Relaxed surfaces of ScZr5N4 (C2/m)

Miller indices refer to the conventional cell with roughly a = 14.0 Å, b = 3.3 Å, c = 6.6 Å, beta = 104.0°. A slab's termination, or an adsorbate's site, needn't be the most stable one. Unless it was free, the lattice is the bulk crystal's, which may come from another functional.

A (100) slab with CO added as an adsorbate (CN16OSc4Zr20), relaxed in RPBE with the first 26 atoms held:
42
Lattice="6.6029 0 0 0 6.6304 0 0 0 26.3125" pbc="T T F"
N 0 3.2 6.217
N 3.301 3.2 6.217
Zr 1.651 1.65 6.365
Zr 4.952 1.65 6.365
Zr 1.651 4.751 6.38
Zr 4.952 4.751 6.38
N 1.651 1.561 8.481
N 4.952 1.561 8.481
N 1.651 4.831 8.524
N 4.952 4.831 8.524
Zr 0 6.512 8.536
Zr 3.301 6.512 8.536
Sc 0 3.205 8.554
Sc 3.301 3.205 8.554
Zr 1.651 1.633 10.726
Zr 4.952 1.633 10.726
N 0 3.193 10.795
N 3.301 3.193 10.795
Zr 1.651 4.742 10.759
Zr 4.952 4.742 10.759
N 1.651 1.496 13.017
N 4.952 1.496 13.017
Zr 0 3.056 13.087
Zr 3.301 3.056 13.087
Zr 0 6.577 13.053
Zr 3.301 6.577 13.053
Sc 1.637 1.485 15.288
Sc 4.964 1.487 15.256
N 3.31 3.13 15.336
N 6.599 3.126 15.345
Zr 1.637 4.81 15.326
N 3.312 6.489 15.299
N 6.597 6.493 15.309
Zr 4.978 4.81 15.355
Zr 3.317 3.07 17.447
Zr 3.315 6.544 17.432
N 4.945 1.492 17.549
Zr 6.546 3.107 17.531
Zr 6.547 6.509 17.52
N 1.606 1.493 17.66
C 4.839 4.808 17.81
O 6.025 4.816 18.763

A (11-2) slab with H added as an adsorbate (HN16Sc4Zr20), relaxed in r2SCAN with the first 20 atoms held:
41
Lattice="7.1114 0 0 3.0896 8.7675 0 0 0 22.1285" pbc="T T F"
N 5.206 8.08 6.235
N 4.996 0.789 6.297
Zr 4.442 6.05 6.3
N 2.353 6.567 6.265
Zr 7.402 7.424 6.345
Zr 2.793 1.39 6.448
N 7.836 2.245 6.378
Zr 5.773 2.84 6.43
Sc 7.105 0.009 6.471
Zr 8.657 4.435 6.51
Zr 5.029 0.754 8.606
N 2.853 1.478 8.617
N 5.776 2.904 8.611
Zr 5.242 8.073 8.593
N 0.024 0.01 8.651
Sc 7.865 2.169 8.715
Zr 3.6 3.602 8.745
N 8.596 4.378 8.655
Zr 6.431 5.08 8.711
Zr 2.325 6.595 8.669
Zr 2.938 1.471 10.91
Zr 5.782 2.948 10.887
Sc 8.623 4.384 10.912
N 0.783 2.169 10.971
N 3.602 3.649 11.014
N 6.523 5.077 11.008
Zr 4.344 5.803 11.019
N 9.346 6.543 10.979
Zr 7.22 7.247 11.034
Zr 10.141 8.725 10.959
H 2.816 1.535 13.123
Zr 7.813 2.135 13.129
Zr 3.613 3.713 13.192
Zr 6.583 5.153 13.177
Sc 9.372 6.531 13.165
Zr 4.944 0.497 13.329
N 1.541 4.305 13.263
N 4.379 5.759 13.338
Zr 5.048 7.874 13.29
N 7.251 7.239 13.4
N 10.105 8.736 13.37

A (11-2) slab with H added as an adsorbate (HN16Sc4Zr20), relaxed in r2SCAN with the first 20 atoms held:
41
Lattice="7.1114 0 0 3.0896 8.7675 0 0 0 22.1285" pbc="T T F"
N 5.206 8.08 6.235
N 4.996 0.789 6.297
Zr 4.442 6.05 6.3
N 2.353 6.567 6.265
Zr 7.402 7.424 6.345
Zr 2.793 1.39 6.448
N 7.836 2.245 6.378
Zr 5.773 2.84 6.43
Sc 7.105 0.009 6.471
Zr 8.657 4.435 6.51
Zr 5.029 0.754 8.606
N 2.853 1.478 8.617
N 5.776 2.904 8.611
Zr 5.242 8.073 8.593
N 0.024 0.01 8.651
Sc 7.865 2.169 8.715
Zr 3.6 3.602 8.745
N 8.596 4.378 8.655
Zr 6.431 5.08 8.711
Zr 2.325 6.595 8.669
Zr 2.962 1.467 10.916
Zr 5.771 2.963 10.885
Sc 8.631 4.384 10.916
N 0.782 2.171 10.972
N 3.603 3.634 11.037
N 6.526 5.078 11.007
Zr 4.341 5.798 11.025
N 9.341 6.548 10.994
Zr 7.215 7.245 11.025
Zr 10.138 8.725 10.954
Zr 7.826 2.127 13.083
Zr 3.636 3.667 13.244
Zr 6.587 5.178 13.16
Sc 9.369 6.54 13.165
N 1.539 4.298 13.263
N 4.383 5.756 13.338
Zr 5.036 7.882 13.273
N 6.996 0.007 13.355
Zr 4.888 0.556 13.402
N 7.245 7.266 13.391
H 4.289 2.194 14.542

A (11-2) slab with OH added as an adsorbate (HN16OSc4Zr20), relaxed in r2SCAN with the first 20 atoms held:
42
Lattice="7.1114 0 0 3.0896 8.7675 0 0 0 22.1285" pbc="T T F"
N 5.206 8.08 6.235
N 4.996 0.789 6.297
Zr 4.442 6.05 6.3
N 2.353 6.567 6.265
Zr 7.402 7.424 6.345
Zr 2.793 1.39 6.448
N 7.836 2.245 6.378
Zr 5.773 2.84 6.43
Sc 7.105 0.009 6.471
Zr 8.657 4.435 6.51
Zr 5.029 0.754 8.606
N 2.853 1.478 8.617
N 5.776 2.904 8.611
Zr 5.242 8.073 8.593
N 0.024 0.01 8.651
Sc 7.865 2.169 8.715
Zr 3.6 3.602 8.745
N 8.596 4.378 8.655
Zr 6.431 5.08 8.711
Zr 2.325 6.595 8.669
Zr 2.966 1.478 10.932
Zr 5.767 2.961 10.892
Sc 8.632 4.388 10.911
Zr 10.146 8.717 10.949
N 0.783 2.173 10.968
N 3.602 3.643 11.029
N 6.523 5.071 10.999
Zr 4.342 5.796 11.023
N 9.337 6.549 10.989
Zr 7.21 7.242 11.02
Zr 7.823 2.14 13.062
Zr 6.589 5.187 13.149
N 1.547 4.318 13.247
Sc 9.37 6.536 13.16
Zr 5.027 7.873 13.247
N 6.984 0.003 13.341
Zr 3.632 3.661 13.264
N 4.371 5.756 13.34
Zr 4.895 0.558 13.436
N 7.251 7.282 13.39
O 4.229 2.173 14.791
H 4.943 2.53 15.334

A (11-2) slab with OH added as an adsorbate (HN16OSc4Zr20), relaxed in r2SCAN with the first 20 atoms held:
42
Lattice="7.1114 0 0 3.0896 8.7675 0 0 0 22.1285" pbc="T T F"
N 5.206 8.08 6.235
N 4.996 0.789 6.297
Zr 4.442 6.05 6.3
N 2.353 6.567 6.265
Zr 7.402 7.424 6.345
Zr 2.793 1.39 6.448
N 7.836 2.245 6.378
Zr 5.773 2.84 6.43
Sc 7.105 0.009 6.471
Zr 8.657 4.435 6.51
Zr 5.029 0.754 8.606
N 2.853 1.478 8.617
N 5.776 2.904 8.611
Zr 5.242 8.073 8.593
N 0.024 0.01 8.651
Sc 7.865 2.169 8.715
Zr 3.6 3.602 8.745
N 8.596 4.378 8.655
Zr 6.431 5.08 8.711
Zr 2.325 6.595 8.669
Zr 2.931 1.487 10.879
Zr 5.771 2.935 10.885
Sc 8.625 4.38 10.913
N 7.874 2.17 10.99
N 3.603 3.651 11.018
N 6.529 5.067 11.025
Zr 4.355 5.788 11.028
N 9.352 6.543 10.987
Zr 7.212 7.266 11.044
Zr 3.069 8.703 10.961
Zr 0.857 2.073 13.148
Zr 3.599 3.655 13.205
Zr 6.597 5.147 13.18
Sc 9.396 6.525 13.16
N 1.549 4.299 13.259
N 4.387 5.734 13.323
Zr 5.082 7.881 13.332
N 10.102 8.722 13.35
Zr 4.94 0.507 13.367
N 7.272 7.223 13.411
O 2.812 1.43 14.338
H 2.76 1.449 15.305

A (11-2) slab with CO added as an adsorbate (CN16OSc4Zr20), relaxed in r2SCAN with the first 20 atoms held:
42
Lattice="7.1114 0 0 3.0896 8.7675 0 0 0 22.1285" pbc="T T F"
N 5.206 8.08 6.235
N 4.996 0.789 6.297
Zr 4.442 6.05 6.3
N 2.353 6.567 6.265
Zr 7.402 7.424 6.345
Zr 2.793 1.39 6.448
N 7.836 2.245 6.378
Zr 5.773 2.84 6.43
Sc 7.105 0.009 6.471
Zr 8.657 4.435 6.51
Zr 5.029 0.754 8.606
N 2.853 1.478 8.617
N 5.776 2.904 8.611
Zr 5.242 8.073 8.593
N 0.024 0.01 8.651
Sc 7.865 2.169 8.715
Zr 3.6 3.602 8.745
N 8.596 4.378 8.655
Zr 6.431 5.08 8.711
Zr 2.325 6.595 8.669
Zr 5.773 2.965 10.877
Sc 8.62 4.393 10.911
Zr 10.168 8.708 10.941
Zr 2.926 1.47 10.976
N 7.88 2.187 10.975
N 3.592 3.639 11.036
N 6.521 5.068 11.021
Zr 4.348 5.791 11.008
N 9.349 6.55 10.997
Zr 7.223 7.229 10.977
Zr 7.833 2.11 13.118
Zr 3.569 3.626 13.231
N 8.631 4.347 13.229
Zr 6.56 5.205 13.172
Sc 9.41 6.526 13.16
Zr 5.078 7.984 13.21
N 4.39 5.733 13.329
N 10.088 8.745 13.291
Zr 4.9 0.515 13.404
N 7.292 7.229 13.356
C 2.766 1.394 13.498
O 3.729 1.913 14.511

A (100) slab with H added as an adsorbate (HN16Sc4Zr20), relaxed in r2SCAN with the first 20 atoms held:
41
Lattice="6.5556 0 0 0 6.5908 0 0 0 26.2241" pbc="T T F"
N 0 3.18 6.245
N 3.278 3.18 6.245
Zr 1.639 1.635 6.363
Zr 4.917 1.635 6.363
Zr 1.639 4.729 6.38
Zr 4.917 4.729 6.38
N 1.639 1.559 8.468
N 4.917 1.559 8.468
Sc 0 3.187 8.541
Sc 3.278 3.187 8.541
N 1.639 4.795 8.512
N 4.917 4.795 8.512
Zr 0 6.472 8.522
Zr 3.278 6.472 8.522
Zr 1.639 1.62 10.693
Zr 4.917 1.62 10.693
Zr 1.639 4.715 10.736
Zr 4.917 4.715 10.736
N 0 3.17 10.755
N 3.278 3.17 10.755
N 1.642 1.497 12.981
N 4.914 1.497 12.981
Zr 0 3.04 13.035
Zr 3.278 3.043 13.03
Zr 0 6.546 12.982
Zr 3.278 6.547 12.979
Sc 1.624 1.48 15.197
Sc 4.932 1.48 15.197
N 3.278 3.104 15.248
Zr 1.636 4.787 15.222
Zr 4.92 4.787 15.222
N 0 6.462 15.225
N 3.278 6.466 15.204
N 0 3.109 15.268
Zr 3.278 3.016 17.339
Zr 3.278 6.539 17.322
Zr 0 3.098 17.418
Zr 0 6.471 17.403
N 1.627 1.487 17.496
N 4.929 1.487 17.496
H 0.004 4.792 18.623

A (100) slab with H added as an adsorbate (HN16Sc4Zr20), relaxed in r2SCAN with the first 20 atoms held:
41
Lattice="6.5556 0 0 0 6.5908 0 0 0 26.2241" pbc="T T F"
N 0 3.18 6.245
N 3.278 3.18 6.245
Zr 1.639 1.635 6.363
Zr 4.917 1.635 6.363
Zr 1.639 4.729 6.38
Zr 4.917 4.729 6.38
N 1.639 1.559 8.468
N 4.917 1.559 8.468
Sc 0 3.187 8.541
Sc 3.278 3.187 8.541
N 1.639 4.795 8.512
N 4.917 4.795 8.512
Zr 0 6.472 8.522
Zr 3.278 6.472 8.522
Zr 1.639 1.62 10.693
Zr 4.917 1.62 10.693
Zr 1.639 4.715 10.736
Zr 4.917 4.715 10.736
N 0 3.17 10.755
N 3.278 3.17 10.755
N 1.639 1.498 12.971
N 4.917 1.5 12.98
Zr 0 3.043 13.029
Zr 3.279 3.043 13.029
Zr 0 6.546 12.979
Zr 3.279 6.546 12.979
Sc 1.64 1.48 15.185
Sc 4.917 1.479 15.189
Zr 1.64 4.787 15.165
Zr 4.917 4.787 15.201
N 3.28 6.457 15.213
N 6.555 6.457 15.213
N 3.28 3.113 15.257
N 6.555 3.113 15.257
H 1.64 4.783 17.282
Zr 0.007 3.027 17.373
Zr 3.273 3.027 17.373
Zr 0.006 6.536 17.357
Zr 3.273 6.536 17.357
N 1.64 1.485 17.503
N 4.918 1.487 17.5

A (100) slab with OH added as an adsorbate (HN16OSc4Zr20), relaxed in r2SCAN with the first 20 atoms held:
42
Lattice="6.5556 0 0 0 6.5908 0 0 0 26.2241" pbc="T T F"
N 0 3.18 6.245
N 3.278 3.18 6.245
Zr 1.639 1.635 6.363
Zr 4.917 1.635 6.363
Zr 1.639 4.729 6.38
Zr 4.917 4.729 6.38
N 1.639 1.559 8.468
N 4.917 1.559 8.468
Sc 0 3.187 8.541
Sc 3.278 3.187 8.541
N 1.639 4.795 8.512
N 4.917 4.795 8.512
Zr 0 6.472 8.522
Zr 3.278 6.472 8.522
Zr 1.639 1.62 10.693
Zr 4.917 1.62 10.693
Zr 1.639 4.715 10.736
Zr 4.917 4.715 10.736
N 0 3.17 10.755
N 3.278 3.17 10.755
N 1.641 1.5 12.982
N 4.915 1.5 12.983
Zr 0 3.041 13.037
Zr 3.278 3.045 13.032
Zr -0.001 6.549 12.985
Zr 3.278 6.545 12.983
Sc 1.614 1.482 15.199
Sc 4.944 1.482 15.204
Zr 1.63 4.791 15.229
Zr 4.927 4.79 15.239
N 0.001 6.467 15.221
N 3.28 6.465 15.211
N 0.001 3.109 15.265
N 3.28 3.111 15.252
Zr 3.281 3.016 17.339
Zr 3.281 6.547 17.323
Zr 0.003 3.116 17.447
Zr 0.003 6.458 17.435
N 1.622 1.491 17.495
N 4.94 1.492 17.496
O 6.537 4.798 18.906
H 0.782 4.797 19.448

A (100) slab with OH added as an adsorbate (HN16OSc4Zr20), relaxed in r2SCAN with the first 20 atoms held:
42
Lattice="6.5556 0 0 0 6.5908 0 0 0 26.2241" pbc="T T F"
N 0 3.18 6.245
N 3.278 3.18 6.245
Zr 1.639 1.635 6.363
Zr 4.917 1.635 6.363
Zr 1.639 4.729 6.38
Zr 4.917 4.729 6.38
N 1.639 1.559 8.468
N 4.917 1.559 8.468
Sc 0 3.187 8.541
Sc 3.278 3.187 8.541
N 1.639 4.795 8.512
N 4.917 4.795 8.512
Zr 0 6.472 8.522
Zr 3.278 6.472 8.522
Zr 1.639 1.62 10.693
Zr 4.917 1.62 10.693
Zr 1.639 4.715 10.736
Zr 4.917 4.715 10.736
N 0 3.17 10.755
N 3.278 3.17 10.755
N 1.639 1.502 12.978
N 4.917 1.505 12.992
Zr 3.284 3.039 13.03
Zr 6.55 3.039 13.03
Zr 3.284 6.552 12.969
Zr 6.549 6.552 12.969
Sc 1.639 1.483 15.2
Sc 4.917 1.482 15.213
Zr 1.639 4.796 15.155
Zr 4.917 4.793 15.217
N 3.279 6.465 15.217
N 6.554 6.465 15.217
N 0 3.111 15.259
N 3.278 3.111 15.259
Zr 0.037 3.076 17.393
Zr 3.24 3.076 17.393
Zr 0.043 6.488 17.381
Zr 3.235 6.488 17.381
N 1.639 1.491 17.494
N 4.917 1.494 17.462
O 1.639 4.819 18.539
H 1.639 4.834 19.509

A (100) slab with CO added as an adsorbate (CN16OSc4Zr20), relaxed in r2SCAN with the first 20 atoms held:
42
Lattice="6.5556 0 0 0 6.5908 0 0 0 26.2241" pbc="T T F"
N 0 3.18 6.245
N 3.278 3.18 6.245
Zr 1.639 1.635 6.363
Zr 4.917 1.635 6.363
Zr 1.639 4.729 6.38
Zr 4.917 4.729 6.38
N 1.639 1.559 8.468
N 4.917 1.559 8.468
Sc 0 3.187 8.541
Sc 3.278 3.187 8.541
N 1.639 4.795 8.512
N 4.917 4.795 8.512
Zr 0 6.472 8.522
Zr 3.278 6.472 8.522
Zr 1.639 1.62 10.693
Zr 4.917 1.62 10.693
Zr 1.639 4.715 10.736
Zr 4.917 4.715 10.736
N 0 3.17 10.755
N 3.278 3.17 10.755
N 1.639 1.498 12.996
N 4.918 1.496 12.977
Zr 0.004 3.041 13.036
Zr 3.275 3.046 13.032
Zr 0.005 6.547 12.983
Zr 3.274 6.543 12.982
Sc 1.627 1.479 15.22
Sc 4.93 1.481 15.183
N 3.291 6.462 15.224
N 6.547 6.468 15.231
N 3.289 3.109 15.264
N 6.549 3.103 15.272
Zr 1.626 4.789 15.258
Zr 4.939 4.788 15.271
Zr 3.289 6.507 17.344
N 4.915 1.489 17.441
Zr 3.292 3.059 17.361
Zr 6.507 3.098 17.442
Zr 6.509 6.47 17.43
N 1.594 1.49 17.554
C 4.804 4.783 17.719
O 5.988 4.794 18.646

A (100) slab with N2Sc2Zr2 beyond the crystal's formula (N18Sc6Zr22), relaxed in r2SCAN:
46
Lattice="3.2778 0 0 0 13.1817 0 0 0 28.5132" pbc="T T F"
Zr 1.639 8.549 7.321
N 0 9.926 7.301
N 0 3.157 7.536
Sc 1.639 4.619 7.478
Sc 1.639 11.627 7.621
N 0 13.161 7.699
Zr 1.639 1.552 7.903
Zr 0 6.535 9.544
N 1.639 5.019 9.677
Zr 0 9.778 9.681
Zr 0 3.507 9.78
N 1.639 11.379 9.756
Zr 0 12.915 9.958
Zr 1.639 1.77 11.912
N 0 3.339 12.036
N 0 9.619 12.033
Zr 1.639 11.176 12.004
Zr 1.639 4.892 12.079
Zr 1.639 8.101 12.125
Zr 0 13.089 14.014
N 1.639 1.542 14.14
N 1.639 11.412 14.198
Sc 0 3.184 14.257
N 1.639 8.137 14.315
Sc 0 9.775 14.257
N 1.639 4.826 14.373
Zr 0 6.46 14.499
Zr 1.639 1.476 16.434
Zr 1.639 11.448 16.388
N 0 3.029 16.477
Zr 1.639 8.374 16.51
N 0 9.93 16.48
Zr 1.639 4.598 16.601
Zr 0 6.634 18.555
Zr 0 2.86 18.733
N 1.639 1.349 18.836
N 1.639 8.17 18.758
Zr 0 9.772 18.833
Zr 0 13.015 18.969
Zr 1.639 4.816 20.61
N 0 6.389 20.815
Sc 1.639 7.923 20.892
Sc 1.639 1.749 21.035
N 0 3.211 20.977
N 0 9.624 21.213
Zr 1.639 11 21.192

A (100) slab with N2ScZr5 beyond the crystal's formula (N14Sc4Zr20), relaxed in r2SCAN:
38
Lattice="3.2778 0 0 0 13.1817 0 0 0 26.2241" pbc="T T F"
N 0 3.184 7.493
Zr 1.639 1.657 7.627
Zr 1.639 4.718 7.645
Zr 1.639 8.083 7.622
Zr 1.639 11.447 7.634
N 1.639 1.569 9.734
Zr 0 6.487 9.739
N 1.639 8.14 9.723
Zr 0 13.042 9.723
Sc 0 3.189 9.794
N 1.639 4.789 9.787
Sc 0 9.774 9.782
N 1.639 11.39 9.756
Zr 1.639 1.618 11.939
Zr 1.639 8.206 11.944
N 0 3.166 12.002
Zr 1.639 4.713 11.988
N 0 9.757 11.977
Zr 1.639 11.31 11.972
N 1.639 1.499 14.222
N 1.639 8.089 14.247
Zr 0 13.133 14.236
Zr 0 3.046 14.285
Zr 0 6.535 14.252
Zr 0 9.64 14.28
Sc 1.639 1.475 16.43
Sc 1.639 8.072 16.442
N 0 13.057 16.438
N 0 3.096 16.49
Zr 1.639 4.803 16.501
N 0 6.456 16.468
N 0 9.706 16.501
Zr 1.639 11.359 16.485
Zr 0 3.007 18.597
Zr 0 6.399 18.59
Zr 0 9.763 18.602
Zr 0 13.128 18.579
N 1.639 1.48 18.731

A (100) slab with N2ScZr beyond the crystal's formula (N10Sc3Zr11), relaxed in r2SCAN:
24
Lattice="3.2778 0 0 0 6.5908 0 0 0 28.5132" pbc="T T F"
N 0 3.173 7.503
Zr 1.639 1.581 7.635
Sc 1.639 4.878 7.586
N 0 6.563 7.564
N 1.639 4.86 9.728
Zr 0 3.34 9.768
Zr 0 6.39 9.838
Zr 1.639 1.65 12.004
N 0 3.189 12.047
Zr 1.639 4.749 12.065
N 1.639 1.545 14.214
Sc 0 3.184 14.257
N 1.639 4.823 14.299
Zr 0 6.479 14.257
Zr 1.639 1.619 16.449
N 0 3.178 16.466
Zr 1.639 4.718 16.509
Zr 0 3.028 18.746
Zr 0 6.569 18.676
N 1.639 1.508 18.785
Sc 1.639 1.49 20.927
Zr 1.639 4.787 20.878
N 0 6.396 20.949
N 0 3.194 21.01
